Relaxed point defects in YInSe3 (R3m)

Each is one defect in a periodic cell, named by the atoms that it adds and removes. Nearby atoms may have rearranged, and its site needn't be the most stable one. Unless it was free, the lattice is the bulk crystal's, which may come from another functional.

One Se vacancy (In10Se29Y10, charge +2), relaxed in r2SCAN+rVV10:
49
Lattice="-10.3459 3.5839 0 -4.1384 -4.7786 -9.643 -6.2075 -5.9732 9.643" pbc="T T T"
Se -6.129 -3.63 -8.21
Se -10.358 -3.474 -8.195
Se -10.364 -5.971 -5.272
Se -6.172 -5.973 -5.268
Se -12.409 -2.358 -5.254
Se -4.148 -2.42 -5.297
Se -8.267 -2.347 -5.309
In -8.267 -4.757 -4.266
In -16.569 -4.779 -4.174
In -12.41 -4.758 -4.138
In -14.475 -1.19 -4.102
In -10.332 -1.212 -4.116
In -6.202 -1.205 -4.133
Se -8.285 -4.56 -1.707
Se -2.252 -1.331 -1.687
Se -10.265 -8.408 -1.595
Se -16.606 -4.813 -1.608
Se -12.41 -4.783 -1.602
Se -14.52 -1.216 -1.567
Se -10.363 -1.164 -1.579
Se -6.215 -1.176 -1.589
Y -16.275 -7.319 -0.252
Y -8.266 -6.857 -0.237
Y -0.257 -0.17 -0.226
Y -12.338 -7.168 0.072
Y -14.503 -3.615 0.061
Y -10.377 -3.531 0.091
Y -6.207 -3.54 0.11
Y -12.455 -0.063 0.119
Y -8.293 0.02 0.073
Y -4.171 -0.044 0.125
Se -14.527 -6.047 1.419
Se -6.283 -6.027 1.438
Se -10.363 1.274 1.449
Se -10.25 -5.999 1.45
Se -12.458 -2.434 1.537
Se -8.296 -2.353 1.512
Se -4.147 -2.399 1.554
Se -8.233 -4.773 4.322
Se -14.487 -1.197 4.341
Se -16.547 -4.804 4.377
Se -12.429 -4.8 4.364
Se -10.341 -1.158 4.364
In -8.288 -7.164 5.4
In -10.334 -3.581 5.368
In -14.48 -3.565 5.466
In -6.186 -3.581 5.479
Se -10.14 -3.708 7.928
Se -14.479 -3.533 8.034

One Se vacancy (In10Se29Y10, charge -2), relaxed in r2SCAN+rVV10:
49
Lattice="-10.3459 3.5839 0 -4.1384 -4.7786 -9.643 -6.2075 -5.9732 9.643" pbc="T T T"
Y -4.183 -4.805 -9.574
Se -10.362 -3.598 -8.152
Se -6.209 -3.577 -8.104
Se -6.399 -6.05 -5.25
Se -10.449 -5.836 -5.187
Se -8.178 -2.258 -5.129
Se -12.611 -2.194 -5.124
In -8.339 -4.654 -4.153
In -4.553 -4.391 -4.177
In -5.516 -1.587 -4.186
In -10.386 -1.123 -4.173
In -16.671 -4.773 -4.086
In -12.54 -4.596 -4.106
Se -10.369 -8.346 -1.556
Se -12.45 -4.788 -1.563
Se -8.301 -4.801 -1.595
Se -14.494 -1.233 -1.582
Se -10.365 -1.21 -1.606
Se -6.164 -1.219 -1.647
Se -2.072 -1.194 -1.591
Se -16.586 -4.784 -1.55
Y -8.261 -0.006 0.004
Y -16.592 -7.178 0.111
Y -12.456 -7.164 0.12
Y -8.308 -7.158 0.118
Y -14.513 -3.554 0.105
Y -10.36 -3.573 0.077
Y -6.196 -3.576 0.052
Y -12.442 0.009 0.064
Y -4.139 -0.034 0.078
Se -18.681 -5.969 1.518
Se -14.531 -5.96 1.52
Se -10.378 -5.962 1.536
Se -6.249 -5.959 1.522
Se -12.43 -2.383 1.517
Se -8.29 -2.363 1.455
Se -4.161 -2.402 1.53
Se -10.336 1.169 1.474
Se -8.271 -4.552 4.392
Se -10.429 -1.118 4.447
Se -12.4 -4.917 4.513
Se -16.753 -4.677 4.488
Se -14.569 -1.225 4.461
In -8.78 -7.008 5.421
In -14.543 -3.694 5.483
In -10.414 -3.541 5.505
In -6.237 -3.467 5.547
Se -14.498 -3.562 8.039
Se -10.363 -3.571 8.067

One Se vacancy (In10Se29Y10, charge -3, atomic moments summing to 0.6 μB), relaxed in r2SCAN+rVV10:
49
Lattice="-10.3459 3.5839 0 -4.1384 -4.7786 -9.643 -6.2075 -5.9732 9.643" pbc="T T T"
Se -10.367 -3.593 -8.151
Se -6.215 -3.573 -8.102
Se -6.355 -6.021 -5.209
Se -10.425 -5.864 -5.171
Se -12.59 -2.255 -5.123
Se -8.257 -2.275 -5.134
In -4.425 -4.278 -4.251
In -5.626 -1.538 -4.234
In -10.412 -1.145 -4.174
In -16.668 -4.748 -4.089
In -8.319 -4.662 -4.148
In -12.51 -4.629 -4.109
Se -12.445 -4.793 -1.56
Se -8.306 -4.795 -1.585
Se -14.513 -1.217 -1.591
Se -10.373 -1.204 -1.602
Se -6.181 -1.203 -1.621
Se -2.087 -1.176 -1.595
Se -10.367 -8.346 -1.549
Se -16.585 -4.785 -1.547
Y -6.196 -3.564 0.048
Y -12.46 0.024 0.042
Y -8.261 -0.01 0.004
Y -16.591 -7.172 0.123
Y -12.456 -7.163 0.126
Y -8.307 -7.16 0.116
Y -10.363 -3.563 0.079
Y -14.508 -3.53 0.086
Y -4.144 -0.037 0.077
Y -0.061 -0.038 0.065
Se -18.687 -5.968 1.517
Se -10.374 -5.957 1.53
Se -6.25 -5.956 1.515
Se -14.525 -5.945 1.51
Se -12.429 -2.37 1.503
Se -8.296 -2.367 1.465
Se -4.168 -2.399 1.531
Se -10.344 1.164 1.472
Se -8.272 -4.606 4.433
Se -12.408 -4.848 4.521
Se -16.682 -4.703 4.503
Se -14.567 -1.212 4.477
Se -10.426 -1.128 4.474
In -8.815 -7.191 5.343
In -14.522 -3.671 5.494
In -10.39 -3.556 5.518
In -6.251 -3.49 5.547
Se -14.493 -3.553 8.057
Se -10.366 -3.563 8.084

One Y vacancy (In10Se30Y9, charge -3), relaxed in r2SCAN+rVV10:
49
Lattice="-10.3459 3.5839 0 -4.1384 -4.7786 -9.643 -6.2075 -5.9732 9.643" pbc="T T T"
Se -10.361 -3.617 -8.191
Se -6.34 -3.527 -8.057
Se -6.212 -5.984 -5.371
Se -12.404 -2.379 -5.373
Se -8.267 -2.367 -5.387
Se -10.351 -6.008 -5.314
Se -4.109 -2.36 -5.349
In -8.277 -4.755 -4.256
In -14.486 -1.181 -4.27
In -16.557 -4.79 -4.227
In -12.418 -4.759 -4.234
In -10.331 -1.157 -4.239
In -6.19 -1.194 -4.216
Se -16.556 -4.802 -1.685
Se -12.417 -4.837 -1.697
Se -8.282 -4.818 -1.715
Se -14.447 -1.189 -1.729
Se -10.354 -1.195 -1.693
Se -6.218 -1.147 -1.678
Se -1.95 -1.114 -1.557
Se -10.341 -8.536 -1.523
Y -6.205 -3.573 -0.07
Y -14.49 -3.592 -0.03
Y -10.353 -3.589 -0.031
Y -12.353 0.082 0.031
Y -8.353 0.079 0.047
Y -12.389 -7.279 0.067
Y -8.304 -7.265 0.055
Y -16.648 -7.157 0.09
Y -4.057 0.018 0.057
Se -14.465 -5.94 1.401
Se -10.34 -5.939 1.428
Se -6.188 -5.935 1.359
Se -12.429 -2.409 1.37
Se -8.267 -2.427 1.364
Se -4.175 -2.42 1.417
Se -18.509 -5.893 1.565
Se -10.365 1.035 1.565
Se -10.34 -1.226 4.297
Se -12.408 -4.752 4.356
Se -8.226 -4.79 4.412
Se -16.522 -4.705 4.388
Se -14.517 -1.22 4.409
In -10.313 -3.594 5.489
In -8.292 -7.186 5.602
In -14.447 -3.604 5.646
In -6.198 -3.554 5.643
Se -10.378 -3.575 8.024
Se -14.615 -3.496 8.122

One Y vacancy (In10Se30Y9, charge -2, atomic moments summing to 0.6 μB), relaxed in r2SCAN+rVV10:
49
Lattice="-10.3459 3.5839 0 -4.1384 -4.7786 -9.643 -6.2075 -5.9732 9.643" pbc="T T T"
Se -10.353 -3.615 -8.206
Se -6.312 -3.534 -8.057
Se -6.214 -5.984 -5.366
Se -8.265 -2.372 -5.395
Se -10.354 -6.014 -5.302
Se -12.405 -2.384 -5.35
Se -4.107 -2.354 -5.333
In -8.28 -4.757 -4.262
In -14.491 -1.178 -4.268
In -16.568 -4.786 -4.225
In -12.412 -4.763 -4.215
In -10.322 -1.164 -4.242
In -6.2 -1.193 -4.224
Se -16.556 -4.8 -1.684
Se -12.427 -4.83 -1.677
Se -8.29 -4.801 -1.717
Se -14.472 -1.188 -1.724
Se -10.348 -1.192 -1.699
Se -6.187 -1.166 -1.681
Se -10.36 -8.538 -1.506
Se -1.932 -1.102 -1.541
Y -16.588 -7.198 0.023
Y -8.325 -7.227 -0.001
Y -14.495 -3.584 -0.026
Y -10.358 -3.581 -0.028
Y -6.216 -3.582 -0.049
Y -8.293 0.045 -0.005
Y -12.388 0.072 -0.024
Y -12.399 -7.267 0.082
Y -4.041 0.013 0.062
Se -6.224 -5.967 1.371
Se -14.5 -5.931 1.42
Se -10.338 -5.937 1.429
Se -12.426 -2.375 1.377
Se -8.279 -2.407 1.38
Se -4.168 -2.432 1.415
Se -18.491 -5.92 1.567
Se -10.339 1.048 1.551
Se -10.34 -1.206 4.308
Se -8.219 -4.791 4.419
Se -16.53 -4.706 4.404
Se -12.429 -4.745 4.362
Se -14.524 -1.223 4.41
In -10.315 -3.599 5.459
In -8.295 -7.183 5.617
In -14.454 -3.589 5.658
In -6.193 -3.557 5.653
Se -10.347 -3.588 7.999
Se -14.641 -3.487 8.147

One In vacancy (In9Se30Y10, charge -2, atomic moments summing to 0.7 μB), relaxed in r2SCAN+rVV10:
49
Lattice="-10.3459 3.5839 0 -4.1384 -4.7786 -9.643 -6.2075 -5.9732 9.643" pbc="T T T"
Y -14.493 -1.206 -9.578
Se -10.335 -3.585 -8.196
Se -6.222 -3.573 -8.194
Se -10.345 -5.969 -5.256
Se -8.254 -2.387 -5.252
Se -6.077 -5.902 -5.18
Se -4.132 -2.57 -5.124
Se -12.572 -2.285 -5.104
In -8.173 -4.827 -4.233
In -16.552 -4.66 -4.218
In -12.396 -4.646 -4.215
In -10.42 -1.278 -4.225
In -6.097 -1.261 -4.209
Se -16.578 -4.814 -1.658
Se -12.4 -4.815 -1.656
Se -8.298 -4.8 -1.664
Se -14.477 -1.187 -1.684
Se -10.288 -1.206 -1.66
Se -2.037 -1.158 -1.653
Se -10.349 -8.381 -1.626
Se -6.208 -1.167 -1.647
Y -6.172 -3.615 -0.066
Y -14.487 -3.539 -0.065
Y -12.432 -0.031 -0.083
Y -16.551 -7.161 0.044
Y -12.418 -7.152 0.038
Y -8.275 -7.169 0.026
Y -10.339 -3.589 0
Y -8.269 -0.017 0.04
Y -4.135 -0.011 0.018
Se -10.346 -5.968 1.447
Se -6.205 -5.973 1.426
Se -14.487 -5.934 1.427
Se -12.422 -2.39 1.411
Se -8.252 -2.419 1.423
Se -4.116 -2.414 1.413
Se -10.372 1.158 1.426
Se -18.623 -5.973 1.456
Se -16.551 -4.791 4.395
Se -12.412 -4.774 4.389
Se -8.27 -4.782 4.383
Se -14.484 -1.208 4.391
Se -10.334 -1.173 4.381
In -8.373 -7.238 5.43
In -14.496 -3.601 5.49
In -10.34 -3.555 5.46
In -6.209 -3.571 5.474
Se -14.481 -3.585 8.028
Se -10.343 -3.586 8.004

One interstitial Se atom (In10Se31Y10, charge -2), loosely relaxed in r2SCAN+rVV10:
51
Lattice="-10.3459 3.5839 0 -4.1384 -4.7786 -9.643 -6.2075 -5.9732 9.643" pbc="T T T"
Y -14.497 -1.217 -9.563
Se -6.204 -3.587 -8.129
Se -10.336 -3.534 -8.138
Se -6.231 -6.186 -5.53
Se -8.445 -2.277 -5.474
Se -3.945 -2.289 -5.477
Se -10.364 -5.978 -5.288
Se -12.416 -2.41 -5.281
In -8.206 -4.736 -4.294
In -6.199 -1.309 -4.277
In -14.562 -1.169 -4.303
In -16.545 -4.781 -4.165
In -12.387 -4.761 -4.106
In -10.374 -1.197 -4.137
Se -6.201 -3.628 -3.09
Se -8.702 -5.011 -1.65
Se -14.044 -1.433 -1.653
Se -6.19 -0.76 -1.654
Se -10.388 -8.424 -1.583
Se -12.446 -4.827 -1.578
Se -16.56 -4.749 -1.618
Se -10.268 -1.2 -1.602
Se -2.074 -1.207 -1.595
Y -6.22 -3.592 -0.306
Y -16.542 -7.142 0.048
Y -12.414 -7.162 0.091
Y -8.315 -7.155 0.07
Y -10.354 -3.597 0.091
Y -14.463 -3.543 0.09
Y -12.396 -0.041 0.082
Y -8.233 0.016 0.069
Y -4.159 0.006 0.075
Se -4.231 -2.45 1.337
Se -6.231 -5.881 1.366
Se -8.192 -2.435 1.365
Se -18.619 -5.996 1.467
Se -14.482 -5.957 1.477
Se -10.379 -5.977 1.538
Se -10.316 1.181 1.487
Se -12.396 -2.393 1.57
Se -16.533 -4.755 4.419
Se -12.392 -4.773 4.385
Se -8.238 -4.744 4.408
Se -14.5 -1.22 4.408
Se -10.304 -1.215 4.419
In -8.262 -7.145 5.507
In -14.449 -3.608 5.521
In -10.334 -3.602 5.513
In -6.181 -3.541 5.527
Se -10.311 -3.546 8.048
Se -14.497 -3.531 8.052

One interstitial Se atom (In10Se31Y10, charge -1, atomic moments summing to 0.7 μB), loosely relaxed in r2SCAN+rVV10:
51
Lattice="-10.3459 3.5839 0 -4.1384 -4.7786 -9.643 -6.2075 -5.9732 9.643" pbc="T T T"
Se -10.315 -3.631 -8.193
Se -6.153 -3.615 -8.128
Se -8.485 -2.285 -5.546
Se -4.025 -2.294 -5.438
Se -6.256 -6.011 -5.342
Se -10.413 -5.928 -5.293
Se -12.541 -2.324 -5.233
In -6.265 -1.164 -4.462
In -8.307 -4.654 -4.245
In -10.426 -1.175 -4.201
In -16.577 -4.735 -4.133
In -12.446 -4.691 -4.131
In -4.34 -4.597 -4.104
Se -6.424 -3.284 -2.845
Se -6.077 -0.627 -1.807
Se -8.608 -5.175 -1.662
Se -10.238 -1.27 -1.66
Se -10.347 -8.486 -1.585
Se -12.41 -4.864 -1.598
Se -16.518 -4.814 -1.593
Se -14.157 -1.443 -1.602
Se -2.031 -1.259 -1.617
Y -6.155 -3.72 -0.119
Y -16.505 -7.21 0.038
Y -10.31 -3.658 0.032
Y -8.229 -0.037 0.01
Y -8.267 -7.266 0.113
Y -12.363 -7.205 0.067
Y -14.428 -3.633 0.108
Y -12.345 -0.076 0.05
Y -4.065 -0.028 0.076
Y -10.316 3.51 0.073
Se -8.169 -2.463 1.336
Se -4.151 -2.47 1.371
Se -18.576 -6.086 1.492
Se -14.443 -6.032 1.483
Se -10.329 -6.011 1.524
Se -6.186 -6.005 1.459
Se -12.34 -2.435 1.51
Se -10.284 1.125 1.469
Se -12.425 -4.651 4.276
Se -16.566 -4.724 4.387
Se -8.266 -4.71 4.39
Se -10.356 -1.161 4.406
Se -14.516 -1.146 4.398
In -8.291 -7.103 5.487
In -10.362 -3.553 5.495
In -14.494 -3.547 5.484
In -6.218 -3.491 5.529
Se -14.461 -3.574 8.02
Se -10.266 -3.582 8.033

One interstitial Y atom (In10Se30Y11, charge +3), relaxed in r2SCAN+rVV10:
51
Lattice="-10.3459 3.5839 0 -4.1384 -4.7786 -9.643 -6.2075 -5.9732 9.643" pbc="T T T"
Se -6.272 -3.663 -8.435
Se -10.193 -3.644 -8.426
Y -8.231 -4.715 -6.873
Se -4.133 -2.423 -5.411
Se -12.461 -2.364 -5.296
Se -10.27 -5.89 -5
Se -6.297 -5.898 -4.967
Se -8.313 -2.476 -5.018
In -6.113 -1.139 -4.278
In -16.57 -4.871 -4.088
In -12.495 -4.683 -4.07
In -14.434 -1.089 -4.078
In -10.468 -1.123 -4.131
In -8.303 -4.753 -3.617
Se -1.909 -1.304 -1.862
Se -6.306 -1.347 -1.747
Se -10.288 -8.321 -1.579
Se -16.565 -4.665 -1.567
Se -10.314 -1.323 -1.607
Se -12.35 -4.68 -1.546
Se -14.51 -1.19 -1.547
Se -8.317 -4.823 -1.196
Y -4.095 -0.002 -0.666
Y -16.506 -7.094 -0.058
Y -12.402 -7.086 -0.021
Y -12.321 -0.034 -0.028
Y -8.3 -0.032 -0.023
Y -14.469 -3.579 0.131
Y -6.207 -3.596 0.193
Y -8.273 -7.256 0.268
Y -10.375 -3.559 0.312
Se -4.034 -2.214 1.292
Se -10.313 1.209 1.419
Se -18.6 -6.143 1.498
Se -14.474 -6.03 1.476
Se -10.408 -6.041 1.604
Se -6.172 -5.982 1.609
Se -12.471 -2.282 1.584
Se -8.227 -2.291 1.588
Se -16.494 -4.831 4.225
Se -12.406 -4.765 4.233
Se -8.206 -4.709 4.25
Se -14.471 -1.168 4.334
Se -10.338 -1.069 4.306
In -8.223 -7.145 5.226
In -10.322 -3.523 5.267
In -14.469 -3.602 5.388
In -6.176 -3.655 5.542
Se -10.303 -3.418 7.82
Se -14.391 -3.624 7.929
Y -16.451 -2.457 9.55

One interstitial In atom (In11Se30Y10, charge +3), loosely relaxed in r2SCAN+rVV10:
51
Lattice="-10.3459 3.5839 0 -4.1384 -4.7786 -9.643 -6.2075 -5.9732 9.643" pbc="T T T"
Se -10.334 -3.526 -8.199
Se -6.166 -3.54 -8.234
Se -10.317 -5.942 -5.397
Se -6.198 -5.963 -5.338
Se -12.425 -2.375 -5.334
Se -8.293 -2.348 -5.325
Se -4.141 -2.391 -4.705
In -16.563 -4.811 -4.292
In -12.393 -4.806 -4.279
In -8.274 -4.756 -4.242
In -10.385 -1.19 -4.179
In -6.426 -1.05 -4.056
In -14.489 -1.465 -4.034
Se -10.345 -8.396 -1.752
Se -16.485 -4.814 -1.742
Se -12.41 -4.706 -1.732
Se -8.266 -4.706 -1.701
Se -6.249 -1.223 -1.554
Se -2.134 -1.236 -1.606
Se -10.35 -1.128 -1.639
Se -14.493 -1.191 -1.545
Y -8.185 -7.128 -0.254
Y -12.489 -7.111 -0.244
Y -16.487 -7.207 -0.101
Y -10.347 -3.491 -0.085
Y -14.479 -3.595 0.036
Y -4.215 -0.039 0.013
Y -6.232 -3.609 0.099
Y -12.417 -0.022 0.101
Y -8.29 -0.005 0.096
Se -6.277 -6.058 1.412
Se -18.633 -5.951 1.393
Se -14.457 -6.044 1.363
Se -10.343 -6.012 1.369
Se -12.387 -2.448 1.455
Se -8.333 -2.423 1.473
Se -4.15 -2.368 1.478
Se -10.351 1.267 1.453
In -10.327 -8.348 2.396
Se -14.487 -1.2 4.232
Se -16.546 -4.782 4.312
Se -12.416 -4.79 4.273
Se -8.258 -4.767 4.264
Se -10.334 -1.194 4.258
In -6.172 -3.535 5.344
In -10.342 -3.571 5.357
In -14.466 -3.548 5.38
In -8.057 -7.015 5.542
Se -10.365 -3.679 7.911
Se -14.439 -3.647 7.934
Y -16.54 -2.5 9.463

One interstitial In atom (In11Se30Y10, charge +1), loosely relaxed in r2SCAN+rVV10:
51
Lattice="-10.3459 3.5839 0 -4.1384 -4.7786 -9.643 -6.2075 -5.9732 9.643" pbc="T T T"
Se -6.274 -3.669 -8.366
Se -10.208 -3.647 -8.368
In -8.248 -4.826 -6.885
Se -12.318 -2.377 -5.252
Se -4.143 -2.448 -5.324
Se -8.275 -2.239 -5.129
Se -10.507 -6.02 -5.023
Se -6.077 -5.994 -5.01
In -6.136 -1.08 -4.275
In -16.547 -4.829 -4.07
In -12.537 -4.726 -4.061
In -8.299 -4.741 -4.066
In -14.339 -1.191 -4.068
In -10.349 -1.057 -4.119
Se -1.918 -1.282 -1.792
Se -6.268 -1.282 -1.74
Se -10.313 -8.376 -1.553
Se -10.33 -1.264 -1.591
Se -8.321 -4.816 -1.542
Se -16.523 -4.734 -1.544
Se -12.418 -4.712 -1.532
Se -14.437 -1.195 -1.537
Y -4.096 -0.008 -0.529
Y -16.516 -7.117 0.006
Y -12.413 -7.116 0.022
Y -6.251 -3.616 0.028
Y -12.325 -0.014 0.041
Y -8.28 -0.043 0.002
Y -10.26 3.529 -0.012
Y -8.266 -7.189 0.139
Y -14.465 -3.569 0.155
Y -10.345 -3.589 0.164
Se -4.121 -2.295 1.286
Se -18.6 -6.044 1.492
Se -14.472 -6.019 1.509
Se -10.371 -6.013 1.541
Se -6.203 -5.935 1.535
Se -8.233 -2.361 1.506
Se -10.286 1.203 1.468
Se -12.402 -2.327 1.557
Se -8.268 -4.771 4.288
Se -16.518 -4.731 4.279
Se -12.398 -4.688 4.28
Se -10.376 -1.114 4.326
Se -14.505 -1.118 4.403
In -8.278 -7.166 5.299
In -10.315 -3.513 5.318
In -14.473 -3.539 5.43
In -6.277 -3.645 5.564
Se -10.306 -3.458 7.867
Se -14.406 -3.62 7.973

One interstitial In atom (In11Se30Y10, charge +2, atomic moments summing to 0.7 μB), relaxed in r2SCAN+rVV10:
51
Lattice="-10.3459 3.5839 0 -4.1384 -4.7786 -9.643 -6.2075 -5.9732 9.643" pbc="T T T"
Se -10.194 -3.652 -8.383
Se -6.273 -3.667 -8.391
In -8.229 -4.78 -6.956
Se -4.127 -2.418 -5.367
Se -12.413 -2.37 -5.27
Se -8.299 -2.412 -5.131
Se -10.33 -5.917 -5.048
Se -6.248 -5.908 -5.033
In -6.142 -1.125 -4.291
In -16.558 -4.815 -4.085
In -12.488 -4.71 -4.074
In -14.417 -1.128 -4.085
In -10.403 -1.115 -4.141
In -8.297 -4.719 -3.817
Se -6.287 -1.329 -1.754
Se -1.913 -1.288 -1.823
Se -10.302 -8.357 -1.554
Se -16.55 -4.705 -1.553
Se -10.315 -1.302 -1.604
Se -12.39 -4.699 -1.538
Se -14.479 -1.187 -1.548
Se -8.331 -4.828 -1.355
Y -4.098 -0.007 -0.585
Y -16.503 -7.112 -0.024
Y -12.413 -7.104 -0.003
Y -8.28 -0.056 -0.009
Y -12.323 -0.017 -0.006
Y -10.254 3.512 -0.044
Y -14.478 -3.566 0.136
Y -6.239 -3.616 0.114
Y -8.276 -7.222 0.212
Y -10.364 -3.577 0.242
Se -4.087 -2.261 1.297
Se -10.297 1.189 1.438
Se -18.595 -6.095 1.488
Se -14.468 -6.019 1.488
Se -10.4 -6.029 1.577
Se -6.193 -5.964 1.579
Se -12.442 -2.302 1.556
Se -8.231 -2.333 1.556
Se -16.492 -4.785 4.264
Se -12.403 -4.729 4.257
Se -8.22 -4.72 4.279
Se -10.352 -1.081 4.322
Se -14.486 -1.148 4.391
In -8.235 -7.144 5.269
In -10.319 -3.513 5.296
In -14.462 -3.576 5.429
In -6.21 -3.615 5.559
Se -10.307 -3.445 7.842
Se -14.397 -3.63 7.972

Se in place of one Y atom (In10Se31Y9, charge +1), loosely relaxed in r2SCAN+rVV10:
50
Lattice="-10.3459 3.5839 0 -4.1384 -4.7786 -9.643 -6.2075 -5.9732 9.643" pbc="T T T"
Se -14.482 -1.2 -9.472
Se -5.995 -3.706 -8.234
Se -10.284 -3.593 -8.223
Se -10.343 -5.967 -5.286
Se -6.206 -5.977 -5.263
Se -12.408 -2.385 -5.263
Se -8.255 -2.405 -5.296
Se -4.128 -2.393 -5.279
In -12.404 -4.778 -4.155
In -8.28 -4.782 -4.154
In -10.33 -1.187 -4.173
In -6.199 -1.182 -4.187
In -16.579 -4.786 -4.15
In -14.486 -1.191 -4.149
Se -10.36 -8.392 -1.633
Se -16.556 -4.769 -1.613
Se -8.293 -4.758 -1.614
Se -12.423 -4.746 -1.616
Se -14.525 -1.212 -1.608
Se -10.329 -1.188 -1.632
Se -6.2 -1.241 -1.644
Se -2.033 -1.19 -1.637
Y -16.541 -7.218 -0.056
Y -12.393 -7.144 -0.032
Y -8.335 -7.149 -0.023
Y -4.123 -0.054 -0.032
Y -12.46 0.013 -0.036
Y -8.225 0.029 -0.029
Y -14.498 -3.592 0.082
Y -10.358 -3.555 0.064
Y -6.236 -3.598 0.096
Se -18.828 -6.11 1.398
Se -14.503 -6.042 1.434
Se -10.343 1.44 1.399
Se -10.372 -5.977 1.457
Se -6.273 -6.033 1.474
Se -4.133 -2.39 1.458
Se -12.42 -2.323 1.465
Se -8.303 -2.309 1.47
Se -16.563 -4.789 4.332
Se -12.417 -4.776 4.329
Se -8.264 -4.778 4.325
Se -14.491 -1.191 4.343
Se -10.351 -1.158 4.365
In -10.334 -3.586 5.42
In -8.267 -7.154 5.477
In -14.487 -3.578 5.462
In -6.211 -3.582 5.48
Se -14.512 -3.57 7.995
Se -10.327 -3.608 7.969

Se in place of one Y atom (In10Se31Y9, charge -1), relaxed in r2SCAN+rVV10:
50
Lattice="-10.3459 3.5839 0 -4.1384 -4.7786 -9.643 -6.2075 -5.9732 9.643" pbc="T T T"
Se -10.318 -3.608 -8.244
Se -14.477 -1.209 -8.218
Se -6.342 -3.505 -8.05
Se -10.361 -6.01 -5.325
Se -6.253 -5.997 -5.328
Se -12.402 -2.403 -5.327
Se -8.291 -2.38 -5.336
Se -4.12 -2.346 -5.316
In -14.506 -1.189 -4.293
In -16.586 -4.813 -4.225
In -12.423 -4.792 -4.226
In -8.311 -4.774 -4.229
In -10.35 -1.157 -4.227
In -6.212 -1.184 -4.229
Se -16.561 -4.79 -1.687
Se -12.426 -4.783 -1.689
Se -8.305 -4.784 -1.689
Se -14.503 -1.206 -1.732
Se -10.344 -1.184 -1.689
Se -6.213 -1.196 -1.688
Se -10.356 -8.519 -1.563
Se -1.936 -1.12 -1.575
Y -12.441 0.043 -0.081
Y -16.58 -7.206 -0.047
Y -12.382 -7.184 -0.045
Y -8.337 -7.2 -0.044
Y -14.507 -3.591 -0.01
Y -10.365 -3.559 -0.007
Y -6.229 -3.596 -0.022
Y -4.097 -0.038 -0.045
Y -8.277 0.058 -0.039
Se -14.486 -5.993 1.382
Se -10.355 -5.951 1.41
Se -6.245 -5.987 1.379
Se -12.44 -2.355 1.38
Se -8.288 -2.365 1.384
Se -4.161 -2.411 1.397
Se -18.453 -5.89 1.606
Se -10.379 1.001 1.608
Se -12.437 -4.763 4.33
Se -10.357 -1.226 4.317
Se -8.235 -4.802 4.368
Se -16.537 -4.726 4.373
Se -14.532 -1.225 4.376
In -10.327 -3.621 5.423
In -8.284 -7.175 5.577
In -14.467 -3.596 5.601
In -6.213 -3.569 5.59
Se -10.341 -3.6 7.966
Se -14.613 -3.503 8.092

Se in place of one Y atom (In10Se31Y9, charge -3), relaxed in r2SCAN+rVV10:
50
Lattice="-10.3459 3.5839 0 -4.1384 -4.7786 -9.643 -6.2075 -5.9732 9.643" pbc="T T T"
Se -5.054 -5.377 -8.368
Se -10.266 -3.639 -8.227
Se -6.494 -3.197 -7.971
Se -4.206 -2.404 -5.467
Se -6.258 -6 -5.362
Se -12.432 -2.357 -5.383
Se -10.391 -6.018 -5.341
Se -8.343 -2.37 -5.289
In -12.454 -4.757 -4.293
In -14.527 -1.168 -4.277
In -16.63 -4.796 -4.194
In -8.331 -4.8 -4.227
In -6.207 -1.21 -4.244
In -10.396 -1.133 -4.199
Se -12.394 -4.714 -1.75
Se -16.53 -4.794 -1.663
Se -8.303 -4.804 -1.695
Se -6.05 -1.176 -1.705
Se -14.382 -1.117 -1.734
Se -10.341 -1.106 -1.666
Se -1.855 -1.094 -1.682
Se -10.328 -8.495 -1.566
Y -12.356 -7.119 -0.082
Y -6.197 -3.599 -0.093
Y -14.467 -3.523 -0.054
Y -8.151 0.035 -0.085
Y -8.29 -7.263 0.046
Y -10.344 -3.515 -0.03
Y -16.576 -7.158 0.09
Y -3.869 -0.037 0.096
Y -12.306 0.25 0.103
Se -8.229 -2.405 1.34
Se -14.414 -5.88 1.357
Se -10.327 -5.894 1.389
Se -6.186 -5.938 1.354
Se -12.424 -2.319 1.353
Se -4.247 -2.455 1.451
Se -18.427 -5.876 1.57
Se -10.134 0.705 1.707
Se -8.271 -4.787 4.347
Se -16.514 -4.743 4.31
Se -12.435 -4.766 4.35
Se -10.399 -1.275 4.373
Se -14.551 -1.246 4.397
In -8.363 -7.249 5.476
In -10.337 -3.654 5.509
In -14.502 -3.631 5.625
In -6.256 -3.589 5.586
Se -10.324 -3.617 8.037
Se -14.547 -3.496 8.118

Se in place of one Y atom (In10Se31Y9, charge -2, atomic moments summing to 0.7 μB), loosely relaxed in r2SCAN+rVV10:
50
Lattice="-10.3459 3.5839 0 -4.1384 -4.7786 -9.643 -6.2075 -5.9732 9.643" pbc="T T T"
Se -10.276 -3.639 -8.242
Se -6.471 -3.37 -7.96
Se -4.218 -2.434 -5.481
Se -10.361 -6.006 -5.298
Se -6.234 -5.995 -5.267
Se -12.426 -2.361 -5.333
Se -8.327 -2.363 -5.288
In -16.584 -4.817 -4.165
In -12.421 -4.754 -4.227
In -8.317 -4.764 -4.196
In -14.502 -1.158 -4.208
In -6.19 -1.195 -4.246
In -10.382 -1.108 -4.205
Se -2.029 -1.186 -1.846
Se -8.292 -4.807 -1.664
Se -12.398 -4.748 -1.688
Se -14.428 -1.151 -1.672
Se -6.137 -1.185 -1.701
Se -10.344 -1.123 -1.669
Se -16.521 -4.781 -1.636
Se -10.322 -8.526 -1.537
Y -12.34 -7.162 -0.05
Y -8.192 0.069 -0.079
Y -14.464 -3.552 0.013
Y -6.216 -3.581 -0.034
Y -10.346 -3.525 -0.006
Y -3.962 -0.053 0.001
Y -12.364 0.212 0.031
Y -8.284 -7.265 0.067
Y -16.584 -7.155 0.086
Se -0.853 -0.552 0.898
Se -14.391 -5.946 1.392
Se -10.329 -5.915 1.418
Se -6.189 -5.934 1.399
Se -4.211 -2.417 1.449
Se -12.412 -2.302 1.374
Se -8.267 -2.341 1.37
Se -18.434 -5.89 1.594
Se -10.236 0.849 1.717
Se -16.47 -4.743 4.256
Se -8.233 -4.746 4.308
Se -12.414 -4.752 4.354
Se -14.518 -1.219 4.411
Se -10.356 -1.246 4.387
In -8.328 -7.231 5.296
In -10.304 -3.652 5.491
In -14.487 -3.615 5.619
In -6.224 -3.585 5.615
Se -10.323 -3.592 8.022
Se -14.569 -3.478 8.113
